Relaxed structures: amorphous SiO2/HfO2 with an oxide layer of 75% Ba and 25% Be

Each slab has the added oxide between SiO2 below and HfO2 above. Learned potentials melted, quenched and relaxed it. DFT then relaxed only its middle, for up to 12 steps.

A slab (Ba6Be2Hf24O104Si24), relaxed in r2SCAN:
160
Lattice="10.5 0 0 0 10.5 0 0 0 29" pbc="T T F"
O 7.487 4.775 5.146
O 4.785 4.361 5.255
O 6.222 2.207 5.418
O 2.153 3.563 5.615
O 9.976 4.324 5.579
O 9.567 6.902 5.611
Si 6.265 3.812 5.704
O 1.538 8.068 5.831
O 0.274 1.742 5.905
Si 8.825 5.439 5.909
O 9.984 9.557 6
O 6.051 10.086 5.978
O 8.296 1.01 6.072
Si 0.625 3.317 6.149
Si 3.409 4.463 6.138
O 2.889 5.972 6.16
O 4.306 8.141 6.235
Si 10.488 8.053 6.349
Si 6.728 1.001 6.402
Si 9.77 0.587 6.492
Si 2.859 7.511 6.599
Si 5.507 8.925 6.981
O 6.395 3.799 7.325
O 8.242 5.737 7.395
O 6.797 7.999 7.419
O 0.604 3.731 7.703
O 3.838 4.085 7.672
O 6.477 1.127 8.03
O 0.049 7.833 8.001
O 9.853 0.628 8.099
Si 7.15 6.618 8.212
O 2.609 7.785 8.183
Si 5.287 4.387 8.334
O 4.895 9.647 8.299
O 5.663 5.964 8.4
Si 1.264 8.242 9.014
Si 5.664 0.273 9.121
Si 1.286 3.375 9.219
O 1.079 9.816 9.462
Si 10.483 0.543 9.594
O 2.775 2.948 9.571
O 7.732 6.834 9.693
O 4.537 1.129 9.809
O 0.42 2.117 9.795
O 5.307 3.638 9.762
O 0.959 4.753 10.024
O 6.763 10.138 10.091
O 1.136 7.333 10.334
Si 4.155 2.579 10.363
Ba 8.704 4.055 10.473
O 9.54 0.3 10.899
O 3.287 5.899 10.942
Si 1.668 5.916 10.981
Si 7.346 6.816 11.322
O 5.868 6.164 11.408
Si 6.549 9.728 11.646
O 4.123 2.506 11.928
O 7.348 8.329 11.912
O 4.99 9.584 11.906
O 8.501 5.989 12.002
Si 4.418 6.067 12.16
Si 8.867 0.976 12.314
O 8.761 2.55 12.305
O 7.378 0.309 12.506
O 1.083 5.893 12.463
O 2.354 9.285 12.638
O 1.881 3.455 12.819
Be 3.383 3.572 12.751
Ba 10.426 8.165 12.911
O 4.238 7.399 13.041
Si 3.876 9.017 13.041
O 4.299 4.785 13.093
Be 1.444 4.74 13.445
O 9.792 0.456 13.539
Ba 2.239 1.012 14.142
O 4.312 9.699 14.418
O 9.097 8.885 14.904
O 1.339 4.927 14.984
Ba 5.78 3.672 15.242
Si 9.395 10.431 15.165
O 3.283 3.062 15.268
Ba 6.477 8.514 15.299
Ba 9.511 3.491 15.371
O 8.058 0.725 15.677
O 0.31 0.458 15.806
Si 2.648 4.418 15.845
O 7.716 5.299 15.826
O 3.888 5.468 15.985
O 2.044 4.343 17.404
O 5.86 1.874 17.498
O 5.969 7.133 17.471
O 2.45 1.747 17.625
O 9.447 1.917 17.604
O 9.495 7.069 17.599
O 2.494 9.792 17.649
O 5.939 9.854 17.562
O 5.905 4.594 17.715
O 9.556 4.563 17.674
O 9.358 9.871 17.711
Hf 7.75 5.821 17.751
O 2.403 6.928 17.75
Hf 0.679 0.608 17.915
Hf 7.694 0.689 17.86
Hf 4.309 5.995 17.932
Hf 4.165 0.637 18.029
Hf 0.638 5.965 18.097
Hf 5.998 8.522 19.14
Hf 2.392 3.182 19.151
Hf 5.929 3.223 19.16
Hf 9.422 3.226 19.188
Hf 2.431 8.472 19.162
Hf 9.389 8.485 19.157
O 7.647 2.104 19.34
O 7.668 7.373 19.311
O 0.677 2.096 19.404
O 4.176 2.113 19.432
O 4.253 7.45 19.377
O 4.038 4.664 19.506
O 0.648 7.385 19.514
O 0.733 4.645 19.64
O 7.713 4.624 19.552
O 0.694 9.889 19.578
O 4.21 9.941 19.624
O 7.63 9.93 19.588
O 2.424 3.513 21.276
O 5.926 3.51 21.275
O 9.421 3.511 21.274
O 2.428 8.762 21.281
O 5.922 8.761 21.274
O 9.423 8.76 21.277
O 2.424 0.79 21.473
O 5.922 0.789 21.473
O 9.423 0.787 21.471
O 2.424 6.041 21.471
O 5.924 6.038 21.469
O 9.424 6.039 21.471
Hf 0.673 4.928 21.759
Hf 4.174 4.926 21.757
Hf 7.673 4.926 21.758
Hf 0.673 10.177 21.762
Hf 4.173 10.175 21.762
Hf 7.671 10.176 21.759
Hf 2.423 2.263 22.861
Hf 5.923 2.263 22.862
Hf 9.422 2.264 22.859
Hf 2.425 7.512 22.863
Hf 5.924 7.513 22.859
Hf 9.424 7.513 22.862
O 0.67 3.56 23.232
O 4.175 3.558 23.233
O 7.673 3.56 23.235
O 0.672 8.809 23.237
O 4.177 8.808 23.239
O 7.671 8.809 23.234
O 0.673 1.118 23.286
O 4.171 1.117 23.288
O 7.673 1.118 23.284
O 0.675 6.367 23.285
O 4.175 6.365 23.284
O 7.674 6.367 23.283

A slab (Ba6Be2Hf24O104Si24), relaxed in r2SCAN:
160
Lattice="10.5 0 0 0 10.5 0 0 0 29" pbc="T T F"
O 8.751 1.072 5.145
O 0.899 1.515 5.261
O 9.747 3.645 5.352
O 7.981 8.925 5.422
O 6.188 0.344 5.622
O 9.071 6.394 5.629
O 3.649 1.097 5.676
Si 9.928 2.061 5.732
Si 7.746 10.481 5.862
O 7.373 4.471 6.001
Si 8.949 4.845 6.134
Si 2.13 1.106 6.26
Si 8.864 7.868 6.304
O 10.311 8.581 6.383
Si 5.07 1.144 6.475
O 5.533 2.681 6.641
O 1.906 10.106 6.837
Si 6.373 3.944 7.151
O 9.815 1.931 7.361
O 2.064 2.247 7.393
O 8.029 0.079 7.468
O 5.334 5.141 7.492
Si 0.784 9.171 7.52
O 9.45 4.824 7.691
O 8.181 7.773 7.789
O 4.922 0.519 7.975
O 1.421 7.861 8.205
Si 9.256 0.728 8.3
O 7.304 3.575 8.445
O 10.433 10.126 8.532
O 3.167 4.187 8.642
Si 4.35 5.271 8.761
O 3.718 6.763 8.84
Si 2.384 2.801 8.857
Si 8.517 4.505 8.984
Si 7.796 7.435 9.316
Si 2.318 7.352 9.432
O 7.857 5.853 9.504
Si 4.685 0.925 9.563
O 3.312 1.785 9.687
O 1.045 3.048 9.654
O 6.272 7.841 9.725
O 8.818 1.188 9.764
O 5.221 4.964 10.055
O 5.882 1.787 10.258
O 9.27 3.947 10.292
O 1.636 6.199 10.343
O 2.394 8.674 10.336
O 8.756 8.036 10.484
O 4.442 10.186 10.546
Si 0.156 3.409 10.915
Si 9.147 1.061 11.345
Si 5.944 7.863 11.328
Si 3.425 9.251 11.428
Si 5.589 4.951 11.597
O 10.378 2.037 11.732
Si 6.341 2.161 11.791
O 4.429 8.009 11.79
O 9.467 10.074 11.829
O 6.678 3.787 11.876
Si 1.216 6.031 11.914
O 6.875 9.063 11.909
O 0.809 4.417 11.978
O 6.333 6.372 11.972
Si 8.52 8.748 11.951
O 7.821 1.532 12.126
O 4.24 4.553 12.386
O 0.002 6.884 12.422
O 2.693 9.816 12.702
O 2.455 6.314 12.94
O 5.411 1.693 12.971
O 8.618 8.252 13.459
Ba 8.64 5.612 13.62
Ba 2.979 1.554 13.674
Si 3.495 5.29 13.664
Ba 0.552 8.716 14.383
O 2.663 4.145 14.454
Ba 7.341 0.218 14.594
O 4.668 5.797 14.605
O 10.023 0.804 14.677
Be 1.483 3.905 15.403
O 10.478 4.27 15.411
O 4.768 0.921 15.619
O 8.99 6.583 15.919
O 1.22 6.743 15.963
Hf 10.118 2.105 16.074
Be 10.407 5.795 16.134
O 1.695 2.577 16.231
Ba 4.914 3.508 16.169
O 8.113 2.068 16.408
Ba 4.998 7.313 16.529
Hf 4.81 0.073 17.32
O 6.487 9.432 17.264
O 10.318 8.598 17.51
O 3.286 9.079 17.502
O 0.247 0.751 17.584
Hf 8.783 7.222 17.835
O 10.374 5.851 17.866
O 3.193 6.239 17.883
Hf 1.498 7.282 17.881
O 6.895 6.576 17.95
O 10.028 3.08 18.101
O 6.514 3.821 18.07
O 3.399 3.518 18.156
Hf 1.756 2.234 18.335
Hf 7.923 2.4 18.401
O 3.412 1.006 18.461
O 6.223 1.165 18.524
Hf 10.265 10.001 19.101
O 8.527 8.813 19.225
Hf 6.891 9.927 19.343
Hf 3.134 4.988 19.42
Hf 6.833 5.213 19.413
Hf 10.197 4.595 19.495
O 1.353 8.723 19.48
Hf 2.982 9.837 19.49
O 4.964 9.486 19.603
O 8.53 0.836 19.732
O 1.471 3.607 19.768
O 1.437 6.139 19.846
O 8.663 6.209 19.812
O 1.399 0.794 19.906
O 8.337 3.738 19.858
O 4.967 5.829 19.951
O 3.229 4.953 21.549
O 6.731 4.954 21.547
O 3.231 10.205 21.544
O 6.735 10.203 21.545
O 10.23 10.21 21.546
O 10.237 4.96 21.552
O 3.232 2.231 21.741
O 6.734 2.23 21.74
O 10.233 2.238 21.738
O 3.232 7.48 21.743
O 6.734 7.48 21.741
O 10.234 7.486 21.74
Hf 1.48 1.119 22.027
Hf 4.982 1.117 22.028
Hf 8.484 1.118 22.03
Hf 1.482 6.367 22.035
Hf 4.982 6.367 22.032
Hf 8.484 6.369 22.031
Hf 3.232 3.702 23.132
Hf 6.733 3.702 23.13
Hf 10.233 3.704 23.132
Hf 3.233 8.953 23.129
Hf 6.734 8.953 23.13
Hf 10.234 8.956 23.131
O 1.483 4.997 23.511
O 4.981 4.995 23.505
O 8.48 4.996 23.502
O 1.481 10.248 23.499
O 4.982 10.246 23.501
O 8.481 10.246 23.505
O 1.481 2.554 23.556
O 4.983 2.554 23.555
O 8.485 2.554 23.558
O 1.483 7.807 23.559
O 4.983 7.805 23.555
O 8.484 7.805 23.558

A slab (Ba6Be2Hf24O104Si24), relaxed in r2SCAN:
160
Lattice="10.5 0 0 0 10.5 0 0 0 30" pbc="T T F"
O 8.5 3.417 5.241
O 6.526 1.433 5.759
Si 7.221 2.867 6.161
O 3.839 0.305 6.329
O 5.876 3.805 6.373
Si 9.366 3.855 6.63
Si 5.399 0.698 6.726
O 9.153 5.465 6.783
O 0.466 3.497 6.851
O 6.089 9.77 6.993
O 1.533 9.385 7.18
Si 2.679 0.043 7.477
O 8.234 2.994 7.513
O 3.312 3.668 7.474
O 7.688 7.738 7.571
O 1.906 1.447 7.709
Si 4.943 3.433 7.684
Si 1.785 3.06 7.776
O 5.182 1.82 7.916
Si 8.811 6.591 7.904
O 10.291 7.312 8.096
Si 6.584 8.789 8.161
Si 1.046 8.331 8.359
O 2.461 7.602 8.802
O 5.242 8.067 8.783
O 3.459 9.999 8.823
O 5.672 4.279 8.864
O 8.081 5.749 9.101
O 7.314 9.8 9.21
O 1.367 3.552 9.272
Si 3.756 8.474 9.355
O 0.505 9.265 9.573
Si 4.953 4.034 10.351
O 3.43 4.554 10.35
Si 1.843 4.491 10.559
O 9.549 7.22 10.56
Si 8.688 5.818 10.662
O 4.839 2.45 10.761
O 1.353 6.009 10.823
Si 10.132 8.682 10.842
Si 7.472 10.058 10.813
O 9.432 4.384 10.973
O 3.873 8.583 10.951
Ba 2.338 0.935 11.197
O 7.087 1.081 11.193
O 9.028 9.779 11.166
O 5.788 4.789 11.423
O 6.531 9.063 11.65
O 1.267 3.608 11.801
Si 5.672 1.532 11.87
O 7.752 6.204 11.893
O 0.841 8.495 11.942
O 4.733 0.235 12.1
Si 10.136 3.517 12.216
Si 1.257 6.871 12.235
Si 4.994 8.777 12.203
O 9.981 1.9 12.384
Si 6.308 5.849 12.521
O 5.405 7.153 12.572
O 2.712 6.835 12.87
O 0.037 6.432 13.143
O 5.968 2.419 13.174
O 1.485 0.552 13.471
O 9.646 4.143 13.588
O 4.184 8.911 13.653
Be 0.85 9.523 13.682
Si 10.423 1.055 13.802
O 6.467 5.005 13.9
O 9.856 10.019 13.867
O 4.066 4.045 14.234
Si 3.104 7.746 14.181
Si 5.589 3.62 14.291
Si 10.317 5.386 14.439
O 1.761 8.603 14.513
O 1.298 4.983 14.885
O 10.104 1.842 15.133
O 3.613 6.895 15.409
O 9.333 6.025 15.502
Ba 3.355 0.338 15.718
O 6.135 2.974 15.669
Ba 7.767 0.757 15.763
Hf 3.062 4.896 15.968
O 3.211 2.854 16.506
Ba 6.94 6.494 16.522
Ba 0.296 7.984 16.705
O 4.889 5.011 17.04
O 8.797 9.653 17.188
O 1.665 10.236 17.247
O 5.325 0.913 17.526
Ba 0.707 2.549 17.488
Hf 5.006 2.954 17.48
O 1.795 5.098 17.511
O 6.444 3.553 18.817
O 6.921 6.337 18.997
O 3.763 3.818 19.063
O 0.109 8.643 19.122
O 6.928 9.001 19.052
O 3.711 9.376 19.13
O 10.405 0.823 19.196
O 3.625 6.506 19.151
Hf 8.889 10.049 19.153
Hf 1.655 10.247 19.25
Hf 5.5 10.394 19.371
O 2.528 1.481 19.542
Hf 1.992 5.282 19.53
Hf 5.283 5.328 19.479
O 7.54 1.032 19.567
O 10.471 5.633 19.606
Be 9.18 5.213 20.378
O 5.215 1.47 20.575
Hf 7.016 2.7 20.594
Hf 3.545 2.657 20.716
Hf 7.046 7.702 20.657
Hf 3.612 7.96 20.66
Hf 10.487 7.537 20.786
O 8.579 3.919 20.92
O 1.878 6.783 20.892
O 8.71 6.551 21.012
O 5.304 6.691 20.996
O 8.814 9.097 21.026
O 2.016 3.985 21.057
O 5.347 3.99 21.123
O 5.371 9.219 21.127
O 1.872 9.282 21.092
O 0.067 2.778 22.78
O 3.564 2.77 22.782
O 7.061 2.774 22.785
O 0.065 8.027 22.781
O 3.566 8.022 22.773
O 7.066 8.026 22.777
O 3.567 0.049 22.975
O 0.067 0.054 22.967
O 7.068 0.053 22.97
O 0.064 5.305 22.978
O 3.565 5.296 22.969
O 7.067 5.301 22.972
Hf 1.812 4.186 23.264
Hf 5.315 4.181 23.263
Hf 8.816 4.188 23.265
Hf 1.816 9.436 23.259
Hf 5.317 9.435 23.259
Hf 8.817 9.437 23.26
Hf 0.067 1.521 24.362
Hf 3.566 1.519 24.366
Hf 7.067 1.519 24.365
Hf 0.066 6.775 24.366
Hf 3.567 6.769 24.357
Hf 7.067 6.772 24.36
O 1.812 2.813 24.738
O 5.312 2.814 24.742
O 8.818 2.813 24.735
O 1.818 8.065 24.732
O 5.315 8.064 24.731
O 8.815 8.066 24.733
O 1.815 0.371 24.788
O 5.319 0.372 24.787
O 8.817 0.371 24.788
O 1.818 5.624 24.789
O 5.316 5.623 24.783
O 8.814 5.624 24.794

A slab (Ba6Be2Hf24O104Si24), relaxed in r2SCAN:
160
Lattice="10.5 0 0 0 10.5 0 0 0 29" pbc="T T F"
O 1.021 2.878 5.346
O 8.848 3.365 5.325
O 9.662 0.844 5.476
O 3.728 3.622 5.511
O 1.872 5.429 5.532
O 8.934 8.699 5.473
O 8.555 5.945 5.555
O 5.6 1.878 5.814
O 6.349 4.383 5.807
Si 10.038 2.383 5.865
Si 2.183 3.877 5.941
Si 7.954 4.515 6.072
O 3.03 7.819 6.16
Si 8.817 10.15 6.208
Si 5.149 3.364 6.259
Si 9.135 7.288 6.274
O 4.617 9.996 6.328
O 7.244 10.468 6.324
Si 1.817 6.752 6.488
O 0.26 7.228 6.452
Si 5.798 0.552 6.704
Si 4.233 8.568 6.995
O 5.679 7.827 7.19
O 10.024 2.492 7.493
O 2.139 3.711 7.562
O 8.223 7.359 7.633
O 8.171 4.303 7.687
O 9.385 9.998 7.709
O 4.959 3.397 7.887
O 2.187 6.271 7.999
O 5.723 0.973 8.286
Si 9.48 3.697 8.435
Si 6.803 7.678 8.359
O 0.044 4.913 8.538
O 3.749 8.803 8.509
O 1.15 9.013 8.506
Si 1.66 4.864 8.594
Si 4.937 2.195 9.004
Si 10.202 9.527 8.99
O 6.46 6.44 9.287
Si 2.451 8.755 9.44
O 6.852 8.989 9.389
O 3.427 1.808 9.543
O 10.343 0.408 9.868
O 9.167 3.207 9.923
O 9.574 8.424 9.944
O 2.332 4.595 10.03
O 5.726 2.48 10.422
O 2.153 7.521 10.443
O 2.598 9.975 10.453
Si 2.932 0.973 10.86
Si 6.58 9.01 11.005
Ba 5.529 5.507 11.211
Si 0.045 0.732 11.421
O 6.616 0.12 11.465
Si 9.537 3.43 11.47
Si 9.462 8.472 11.546
O 1.536 1.358 11.626
Si 2.102 4.413 11.638
O 5.319 8.265 11.615
Si 5.697 1.453 11.732
O 0.528 3.961 11.784
O 4.16 0.871 11.91
O 7.899 8.41 11.87
Si 1.626 7.353 11.978
O 9.564 1.881 12.063
O 10.464 7.326 12.067
O 8.456 4.342 12.179
O 10.072 9.883 12.223
O 3.208 3.584 12.382
O 2.115 5.866 12.378
O 6.1 2.114 13.105
O 2.112 8.386 13.061
O 6.569 5.314 13.594
Si 8.119 4.924 13.74
Ba 4.261 9.157 13.794
Ba 8.04 0.919 14.213
O 9.268 5.925 14.228
O 8.437 3.577 14.682
Ba 4.809 3.762 14.747
Ba 0.684 3.868 14.712
Ba 0.164 7.807 15.03
O 2.05 5.699 15.645
O 7.996 9.264 15.611
O 2.265 1.887 15.738
O 2.448 9.486 15.794
Be 1.99 0.418 16.037
Be 7.675 3.674 16.058
O 6.942 2.268 16.254
O 6.792 4.938 16.388
O 1.027 3.85 17.426
O 1.21 0.364 17.468
O 3.672 3.922 17.525
Hf 2.264 5.681 17.534
O 9.079 7.311 17.494
O 1.187 7.531 17.514
Hf 7.939 9.106 17.494
O 9.085 0.42 17.566
O 8.67 3.79 17.644
O 3.71 7.319 17.591
O 3.705 0.502 17.669
Hf 2.318 2.253 17.772
Hf 2.516 9.092 17.804
Hf 7.645 5.823 17.873
Hf 7.675 1.832 18.005
O 6.548 7.666 18.036
O 6.582 10.495 18.238
Hf 10.408 0.354 19.13
O 6.075 2.355 19.115
Hf 10.218 3.891 19.06
Hf 4.934 7.223 19.139
Hf 10.372 7.416 19.118
Hf 4.924 0.559 19.163
Hf 4.815 3.932 19.185
O 6.13 5.449 19.16
O 0.887 5.626 19.175
O 0.915 2.157 19.289
O 1.112 9.172 19.387
O 4.007 9.126 19.511
O 9.001 9.12 19.515
O 8.935 2.104 19.64
O 3.59 2.21 19.612
O 3.626 5.64 19.617
O 8.906 5.645 19.58
O 10.089 0.395 21.25
O 4.842 0.398 21.269
O 4.84 3.897 21.268
O 10.09 3.89 21.253
O 4.843 7.392 21.267
O 10.09 7.396 21.251
O 7.561 3.893 21.447
O 7.561 7.391 21.444
O 2.314 0.394 21.456
O 7.561 0.391 21.453
O 2.315 3.891 21.459
O 2.317 7.396 21.458
Hf 8.678 2.143 21.731
Hf 8.68 5.642 21.731
Hf 8.678 9.142 21.73
Hf 3.432 2.142 21.754
Hf 3.433 5.644 21.752
Hf 3.43 9.145 21.751
Hf 0.837 0.392 22.839
Hf 0.842 3.889 22.841
Hf 6.097 3.892 22.848
Hf 0.841 7.393 22.839
Hf 6.099 7.389 22.846
Hf 6.097 0.39 22.851
O 4.803 2.146 23.228
O 10.047 2.142 23.206
O 4.801 5.644 23.227
O 10.048 5.643 23.206
O 4.801 9.145 23.223
O 10.045 9.148 23.205
O 1.989 2.14 23.276
O 7.245 2.143 23.264
O 1.988 5.642 23.268
O 7.246 5.642 23.262
O 1.987 9.143 23.272
O 7.245 9.136 23.264

A slab (Ba6Be2Hf24O104Si24), relaxed in r2SCAN:
160
Lattice="10.5 0 0 0 10.5 0 0 0 29" pbc="T T F"
O 0.013 8.662 5.045
O 0.058 4.29 5.053
O 8.322 10.027 5.124
O 9.067 2.102 5.162
O 1.52 6.485 5.296
O 8.272 7.332 5.319
O 6.614 1.457 5.443
O 2.605 4.09 5.418
O 2.578 8.879 5.385
O 8.034 4.657 5.516
Si 9.26 3.594 5.722
Si 9.034 8.709 5.695
Si 8.101 0.973 5.798
Si 1.323 4.971 5.793
Si 1.286 8.006 5.774
O 4.821 10.1 5.808
O 4.25 2.17 5.902
O 4.728 7.453 5.939
O 4.949 4.838 6.241
Si 3.943 8.838 6.235
Si 5.319 1.043 6.298
Si 3.852 3.66 6.331
Si 8.076 6.075 6.322
Si 5.199 6.271 6.945
O 6.773 6.34 7.206
O 9.481 3.463 7.339
O 9.126 8.83 7.319
O 8.233 0.871 7.421
O 1.112 4.947 7.421
O 9.29 6.03 7.404
O 1.049 8.034 7.386
O 3.565 8.89 7.814
O 5.707 0.946 7.889
O 3.523 3.583 7.891
Si 10.117 4.784 8.043
Si 10.39 8.672 8.322
O 4.507 6.543 8.393
Si 7.152 0.854 8.64
O 1.491 1.993 8.668
O 0.176 10.157 8.93
Si 3.786 7.92 9.072
Si 2.817 2.899 9.18
O 7.394 2.166 9.504
O 9.927 7.641 9.495
O 9.987 4.508 9.624
O 7.224 10.029 9.616
Si 0.947 0.84 9.715
O 2.651 7.143 9.949
Ba 6.061 4.017 9.965
O 3.981 2.411 10.124
O 4.263 9.089 10.129
O 1.956 3.932 10.15
O 2.045 0.056 10.604
Si 0.435 3.571 10.575
O 0.117 1.945 10.678
O 7.58 6.725 10.842
Si 9.102 7.48 10.889
Si 7.415 9.844 11.239
Si 3.359 9.846 11.316
O 8.813 8.97 11.438
O 4.762 6.609 11.454
Si 3.121 7.018 11.521
O 10.081 6.682 11.891
Si 6.302 7.139 11.867
O 6.298 8.748 11.861
O 0.247 4.126 12.084
O 7.339 0.586 12.183
O 2.897 8.483 12.189
O 3.982 0.359 12.34
O 2.17 5.934 12.251
Ba 3.599 2.964 12.717
O 6.136 4.015 12.684
Si 0.582 5.65 12.683
Ba 8.491 2.562 13.195
O 6.631 6.527 13.322
Si 6.025 5.073 13.918
O 0.327 5.642 14.213
Ba 5.656 10.241 14.24
O 4.436 5.303 14.254
O 7.192 1.484 14.956
O 3.875 1.881 15.021
O 10.07 0.981 15.093
O 6.851 4.653 15.242
Ba 9.841 7.54 15.464
Ba 1.946 0.079 15.674
Hf 3.673 6.457 15.795
O 2.147 7.815 15.818
O 5.218 7.698 15.903
O 7.86 9.337 15.907
O 2.529 4.431 16.134
Hf 8.498 0.829 16.157
Hf 4.012 3.013 16.567
O 8.366 2.993 17.062
O 4.857 5.09 17.163
Hf 6.682 8.313 17.175
Hf 6.931 4.459 17.319
O 5.784 2.586 17.448
O 7.698 6.419 17.358
O 0.217 9.32 17.421
O 5.787 10.207 17.513
O 2.826 1.971 17.711
O 0.183 6.269 17.747
O 2.87 6.424 17.703
Hf 1.489 4.765 17.761
O 3.034 9.563 17.99
Be 5.944 1.192 18.096
O 0.542 3.006 18.073
Hf 1.741 8.091 18.136
O 8.717 0.796 18.268
Be 1.499 1.805 18.426
O 8.285 8.475 18.605
O 5.327 7.834 18.808
Hf 9.205 2.724 18.873
O 8.576 4.619 19.083
Hf 4.31 6.083 19.104
Hf 9.081 6.615 19.073
Hf 9.731 9.798 19.15
Hf 4.579 9.737 19.227
O 0.894 0.727 19.398
O 6.032 4.863 19.375
O 2.447 4.678 19.536
O 5.727 0.948 19.583
O 0.186 8.049 19.691
O 2.715 7.547 19.944
O 8.2 2.172 20.582
O 0.209 2.748 20.743
O 10.457 5.837 20.842
O 3.304 10.391 20.763
O 8.251 6.979 20.963
O 8.423 9.81 21.019
O 4.834 6.193 21.079
O 5.739 9.567 21.16
Hf 1.342 4.362 21.325
Hf 6.326 4.675 21.346
Hf 6.768 0.913 21.428
Hf 1.627 1.016 21.36
O 5.631 2.753 21.5
Hf 1.234 7.623 21.582
O 0.776 9.592 21.697
O 2.655 2.913 21.852
Hf 6.905 8.096 22.108
Hf 9.325 2.598 22.27
O 2.27 5.819 22.331
O 7.959 4.093 22.392
Hf 9.114 5.906 22.488
Hf 4.113 9.733 22.563
Hf 9.498 9.876 22.729
O 6.836 6.169 22.794
O 2.817 8.146 22.789
O 0.146 1.148 22.881
O 8.148 1.054 22.936
Hf 4.24 2.503 22.933
O 10.422 4.286 22.913
Hf 4.124 6.406 22.894
O 10.197 7.566 22.974
O 2.919 0.795 23.093
O 5.432 0.814 23.054
O 5.202 8.119 23.327
O 4.571 4.453 23.408
O 7.964 8.854 23.5

A slab (Ba6Be2Hf24O104Si24), relaxed in r2SCAN:
160
Lattice="10.5 0 0 0 10.5 0 0 0 29" pbc="T T F"
O 4.976 3.59 5.254
O 7.311 4.863 5.306
O 5.118 6.359 5.314
O 6.064 8.851 5.367
O 5.819 0.955 5.455
O 8.28 0.032 5.587
O 0.345 1.408 5.633
O 8.697 2.614 5.56
O 3.318 1.573 5.733
Si 5.746 4.946 5.771
Si 4.845 2.131 6.006
Si 5.002 7.804 6.044
O 3.46 8.271 5.969
Si 6.719 10.214 5.991
Si 9.296 1.217 6.136
Si 8.514 4.124 6.118
O 9.864 5.05 6.064
Si 1.825 1.175 6.31
O 1.703 10.051 6.316
O 1.164 7.209 6.521
Si 2.095 8.552 6.796
Si 0.31 5.913 7.095
O 5.679 4.941 7.403
O 5.481 2.404 7.516
O 1.847 2.175 7.598
O 7.958 3.794 7.615
O 5.318 7.782 7.644
O 6.62 9.999 7.628
O 9.252 0.925 7.766
O 1.253 4.799 7.828
Si 6.4 3.652 8.087
O 9.771 6.56 8.121
O 2.117 8.838 8.395
Si 1.799 3.466 8.577
Si 5.643 9.071 8.577
O 8.858 8.914 8.795
O 4.357 10.012 8.895
Si 8.956 0.041 9.07
O 3.105 3.812 9.402
Si 9.561 7.548 9.365
O 0.648 2.867 9.641
Si 2.856 9.722 9.555
O 6.359 3.834 9.663
O 7.595 0.545 9.813
O 2.221 0.663 9.866
Ba 4.57 5.752 9.948
O 6.147 8.385 9.948
O 10.186 0.323 10.095
O 8.349 6.947 10.29
O 0.372 7.7 10.262
Si 0.867 1.433 10.408
O 2.698 8.765 10.868
Si 7.296 7.955 11.008
O 2.396 6.159 11.279
Si 1.648 7.54 11.315
Si 7.39 0.37 11.432
Ba 7.965 3.784 11.596
O 7.939 9.292 11.664
O 5.841 0.469 11.829
O 0.927 1.736 11.963
O 8.335 1.357 12.213
O 6.609 7.035 12.15
Ba 2.94 3.443 12.311
O 5.507 4.124 12.784
O 0.942 7.893 12.776
O 9.016 6.959 13.105
O 3.648 1.158 13.22
Ba 10.19 10.429 13.201
Si 5.024 0.362 13.264
Si 7.468 6.916 13.557
O 4.783 9.296 13.637
Si 0.012 7.054 13.877
Si 6.141 4.218 14.244
O 0.43 5.601 14.299
O 7.082 5.574 14.298
O 7.365 3.119 14.425
O 7.099 8.166 14.507
O 5.873 0.869 14.569
Be 5.505 8.449 14.651
O 10.151 8.186 15.055
O 8.474 0.219 15.285
O 5.121 4.243 15.503
Ba 3.377 0.041 15.752
Hf 7.164 1.734 15.831
O 2.205 7.835 15.93
O 4.891 7.852 15.887
Hf 8.372 8.889 16.049
Be 3.526 7.183 16.206
Ba 10.059 4.37 16.415
O 5.285 1.676 17.085
O 7.263 3.483 17.105
O 9.015 6.994 17.217
Hf 0.674 7.873 17.173
O 9.045 1.916 17.293
O 6.922 9.162 17.328
O 1.502 9.913 17.42
O 1.361 2.392 17.455
Hf 5.406 4.378 17.506
O 3.88 6.296 17.478
O 1.104 5.973 17.587
O 9.524 9.572 17.619
O 4.225 9.578 17.929
Hf 0.179 0.828 18.039
Hf 5.322 7.87 18.041
O 6.444 5.948 18.057
Si 5.443 1.543 18.694
O 3.79 4.182 18.894
Hf 8.055 2.658 18.982
Hf 8.198 6.403 19.044
O 1.577 7.935 19.048
O 6.789 0.738 19.109
O 6.009 3.055 19.113
Hf 2.463 6.009 19.058
Hf 2.311 2.787 19.242
Hf 2.706 9.598 19.175
Hf 8.053 9.555 19.16
O 8.896 4.452 19.364
O 4.113 1.161 19.542
O 6.817 7.963 19.486
O 1.511 0.846 19.578
O 9.294 0.923 19.626
O 1.371 4.394 19.693
O 4.033 7.782 19.677
O 9.338 7.957 19.692
O 8.133 2.648 21.287
O 2.882 2.652 21.287
O 2.885 6.145 21.282
O 8.132 6.15 21.282
O 2.882 9.661 21.279
O 8.131 9.66 21.278
O 5.408 2.647 21.476
O 0.158 2.65 21.486
O 0.155 6.147 21.479
O 5.406 6.143 21.483
O 5.405 9.646 21.479
O 0.155 9.651 21.476
Hf 4.289 0.897 21.768
Hf 9.539 0.9 21.771
Hf 4.29 4.393 21.773
Hf 9.541 4.396 21.774
Hf 4.295 7.895 21.769
Hf 9.542 7.9 21.766
Hf 1.626 2.648 22.873
Hf 6.873 2.644 22.869
Hf 1.627 6.147 22.865
Hf 6.878 6.144 22.868
Hf 6.878 9.649 22.865
Hf 1.626 9.652 22.863
O 2.915 0.9 23.242
O 8.164 0.896 23.243
O 2.917 4.399 23.246
O 8.165 4.399 23.242
O 2.919 7.901 23.235
O 8.169 7.901 23.235
O 0.473 0.897 23.297
O 5.722 0.897 23.294
O 0.477 4.401 23.3
O 5.725 4.392 23.298
O 0.48 7.9 23.288
O 5.73 7.895 23.294
